Relaxed structures from a DFT study of these cases:
- bis(ethylcyclopentadienyl)ruthenium adsorbed on a full inhibitor layer of isopropanol (bound by iPrOH → C3H7O* + ½ H2; 5.0 per nm²) on bare TiN(100)
- the reaction [C3H7O]* + Ru(EtCp)2 → EtCp* + [C3H7O]Ru(EtCp) (Ru(EtCp)2 = bis(ethylcyclopentadienyl)ruthenium) at a full inhibitor layer of isopropanol (bound by iPrOH → C3H7O* + ½ H2; 5.0 per nm²) on bare TiN(100)
- bis(ethylcyclopentadienyl)ruthenium adsorbed on a full inhibitor layer of isopropanol (bound by iPrOH → C3H7O* + ½ H2; 5.0 per nm²), less one molecule per cell, on bare TiN(100)
- the reaction Ru(EtCp)2 → C14H17Ru* + H* (by C-H scission, on the surface's metal atoms; Ru(EtCp)2 = bis(ethylcyclopentadienyl)ruthenium) at a full inhibitor layer of isopropanol (bound by iPrOH → C3H7O* + ½ H2; 5.0 per nm²), less one molecule per cell, on bare TiN(100)
- the reaction [C3H7O]* + Ru(EtCp)2 → EtCp* + [C3H7O]Ru(EtCp) (Ru(EtCp)2 = bis(ethylcyclopentadienyl)ruthenium) at a full inhibitor layer of isopropanol (bound by iPrOH → C3H7O* + ½ H2; 5.0 per nm²), less one molecule per cell, on bare TiN(100)

They can include metastable forms and reference structures, such as a clean host or a free molecule. Learned potentials proposed many of the starting structures, and made any amorphous part.

A slab (C24H56N80O8Ti80), relaxed in r2SCAN+rVV10 with the first 80 atoms held:
248
Lattice="13.3585 0 0 0 13.3585 0 0 0 25" pbc="T T F"
N 0 0 6
N 6.679 0 6
Ti 4.676 0.668 6
Ti 11.355 0.668 6
N 2.672 1.336 6
N 9.351 1.336 6
Ti 0.668 2.004 6
Ti 7.347 2.004 6
N 5.343 2.672 6
N 12.023 2.672 6
Ti 3.34 3.34 6
Ti 10.019 3.34 6
N 1.336 4.008 6
N 8.015 4.008 6
Ti 6.011 4.676 6
Ti 12.691 4.676 6
N 4.008 5.343 6
N 10.687 5.343 6
Ti 2.004 6.011 6
Ti 8.683 6.011 6
N 0 6.679 6
N 6.679 6.679 6
Ti 4.676 7.347 6
Ti 11.355 7.347 6
N 2.672 8.015 6
N 9.351 8.015 6
Ti 0.668 8.683 6
Ti 7.347 8.683 6
N 5.343 9.351 6
N 12.023 9.351 6
Ti 3.34 10.019 6
Ti 10.019 10.019 6
N 1.336 10.687 6
N 8.015 10.687 6
Ti 6.011 11.355 6
Ti 12.691 11.355 6
N 4.008 12.023 6
N 10.687 12.023 6
Ti 2.004 12.691 6
Ti 8.683 12.691 6
Ti 0 0 8.112
Ti 6.679 0 8.112
N 4.676 0.668 8.112
N 11.355 0.668 8.112
Ti 2.672 1.336 8.112
Ti 9.351 1.336 8.112
N 0.668 2.004 8.112
N 7.347 2.004 8.112
Ti 5.343 2.672 8.112
Ti 12.023 2.672 8.112
N 3.34 3.34 8.112
N 10.019 3.34 8.112
Ti 1.336 4.008 8.112
Ti 8.015 4.008 8.112
N 6.011 4.676 8.112
N 12.691 4.676 8.112
Ti 4.008 5.343 8.112
Ti 10.687 5.343 8.112
N 2.004 6.011 8.112
N 8.683 6.011 8.112
Ti 0 6.679 8.112
Ti 6.679 6.679 8.112
N 4.676 7.347 8.112
N 11.355 7.347 8.112
Ti 2.672 8.015 8.112
Ti 9.351 8.015 8.112
N 0.668 8.683 8.112
N 7.347 8.683 8.112
Ti 5.343 9.351 8.112
Ti 12.023 9.351 8.112
N 3.34 10.019 8.112
N 10.019 10.019 8.112
Ti 1.336 10.687 8.112
Ti 8.015 10.687 8.112
N 6.011 11.355 8.112
N 12.691 11.355 8.112
Ti 4.008 12.023 8.112
Ti 10.687 12.023 8.112
N 2.004 12.691 8.112
N 8.683 12.691 8.112
N 6.68 -0.001 10.227
N 13.355 0.002 10.238
Ti 4.688 0.714 10.207
Ti 11.333 0.675 10.215
N 2.673 1.336 10.229
Ti 0.689 2.043 10.214
Ti 7.36 2.016 10.234
N 12.025 2.674 10.231
Ti 3.341 3.34 10.233
Ti 10.014 3.346 10.235
N 8.015 4.014 10.234
Ti 6.01 4.676 10.244
Ti 12.685 4.682 10.225
N 4.013 5.35 10.239
Ti 2.013 6.005 10.236
Ti 8.685 6.01 10.244
N 0.003 6.68 10.239
Ti 11.35 7.342 10.234
Ti 4.687 7.368 10.24
N 9.341 8.016 10.236
Ti 0.66 8.687 10.233
Ti 7.313 8.659 10.229
Ti 3.353 9.971 10.209
Ti 10.04 10.006 10.231
N 1.342 10.684 10.238
N 8.021 10.685 10.239
Ti 6 11.328 10.211
Ti 12.674 11.324 10.213
N 4.007 12.023 10.237
N 10.685 12.021 10.225
Ti 2.005 12.688 10.233
Ti 8.697 12.722 10.22
N 9.351 1.345 10.267
N 5.35 2.68 10.267
N 1.339 4.017 10.267
N 10.685 5.344 10.268
N 6.677 6.673 10.275
N 2.668 8.007 10.272
N 12.023 9.343 10.268
N 5.344 9.35 10.272
Ti 6.69 0.015 12.201
Ti 2.67 1.338 12.225
Ti 12.026 2.671 12.211
Ti 8.017 4.01 12.241
Ti 4.009 5.318 12.241
Ti -0.001 6.68 12.226
Ti 9.36 8.004 12.231
Ti 1.326 10.691 12.224
Ti 8.001 10.702 12.221
Ti 4 12.027 12.21
Ti 10.691 12.028 12.215
Ti 0.016 13.353 12.209
N 4.672 0.654 12.311
N 11.376 0.667 12.323
N 0.662 1.995 12.332
N 7.355 1.998 12.334
N 3.353 3.333 12.323
N 10.03 3.333 12.325
N 6.01 4.659 12.321
N 12.694 4.675 12.321
N 1.997 6.002 12.318
N 8.672 6.017 12.338
N 11.352 7.332 12.334
N 4.669 7.353 12.31
N 0.651 8.69 12.328
N 7.358 8.687 12.331
N 3.332 10.037 12.315
N 10.008 10.027 12.337
N 6.015 11.39 12.304
N 12.695 11.369 12.345
N 2.003 12.69 12.396
N 8.682 12.686 12.357
Ti 9.376 1.315 12.589
Ti 5.347 2.644 12.578
Ti 1.333 4.006 12.587
Ti 10.698 5.334 12.6
Ti 6.657 6.687 12.605
Ti 2.676 8.023 12.576
Ti 5.347 9.384 12.554
Ti 12.008 9.362 12.58
O 9.459 1.241 14.43
O 5.381 2.503 14.41
O 1.388 3.95 14.401
O 10.631 5.23 14.417
H 3.68 5.838 14.398
O 6.45 6.615 14.419
O 2.615 8.013 14.367
O 11.859 9.362 14.412
O 5.458 9.556 14.373
H 8.386 3.503 14.461
H 9.169 8.387 14.481
H 8.15 10.285 14.481
H 11.075 12.322 14.596
H 5.724 13.176 14.597
H 1.643 1.215 14.692
H 4.875 4.557 14.891
H 7.034 11.624 14.902
H 3.156 2.128 15.011
H 8.101 5.2 15.028
H 12.786 2.329 15.128
H 0.036 7.475 15.073
C 8.586 4.248 15.244
C 4.408 5.506 15.153
H 10.432 7.34 15.183
H 10.29 10.381 15.213
C 7.435 10.667 15.223
H 7.072 1.804 15.29
C 9.891 8.277 15.305
H 0.821 9.826 15.262
H 11.773 0.379 15.389
C 2.157 1.891 15.387
H 10.562 3.444 15.384
C 10.082 4.43 15.439
H 1.164 6.122 15.387
C 5.441 6.596 15.414
H 4.925 7.561 15.366
C 10.853 9.453 15.389
H 8.825 12.942 15.424
C 10.969 13.001 15.45
C 9.618 0.344 15.496
C 5.519 0.355 15.527
C 5.987 1.802 15.467
C 6.324 9.656 15.467
C 1.352 3.172 15.564
C 2.03 8.085 15.633
H 6.802 8.68 15.608
H 4.442 0.295 15.698
C 0.854 7.118 15.709
H 2.509 10.179 15.741
C 13.262 2.901 15.931
C 1.647 9.531 15.916
H 12.725 3.841 16.042
H 3.791 5.341 16.04
H 8.137 3.824 16.145
H 8.024 10.821 16.132
H 9.267 8.215 16.201
H 2.261 1.36 16.337
H 11.114 12.394 16.345
H 6.032 13.191 16.338
H 1.817 3.762 16.37
H 2.794 7.771 16.364
H 5.037 10.984 16.578
H 0.47 7.054 16.732
C 5.515 10.01 16.707
C 9.47 1.078 16.825
C 5.682 2.497 16.787
H 6.01 3.533 16.764
C 10.369 5.057 16.799
C 6.082 6.427 16.786
C 11.49 9.531 16.769
H 12.229 10.332 16.801
H 8.531 1.629 16.862
H 13.18 2.327 16.858
H 11.411 5.373 16.868
H 6.569 5.456 16.874
H 4.731 9.268 16.868
H 10.291 1.787 16.957
H 4.606 2.487 16.977
H 9.736 5.932 16.96
H 6.838 7.193 16.965
H 11.994 8.592 17.007
H 1.317 9.653 16.951
H 10.731 9.721 17.532
H 6.183 1.989 17.615
H 10.166 4.338 17.596
H 5.324 6.505 17.569
H 6.148 10.046 17.597
H 9.49 0.369 17.656
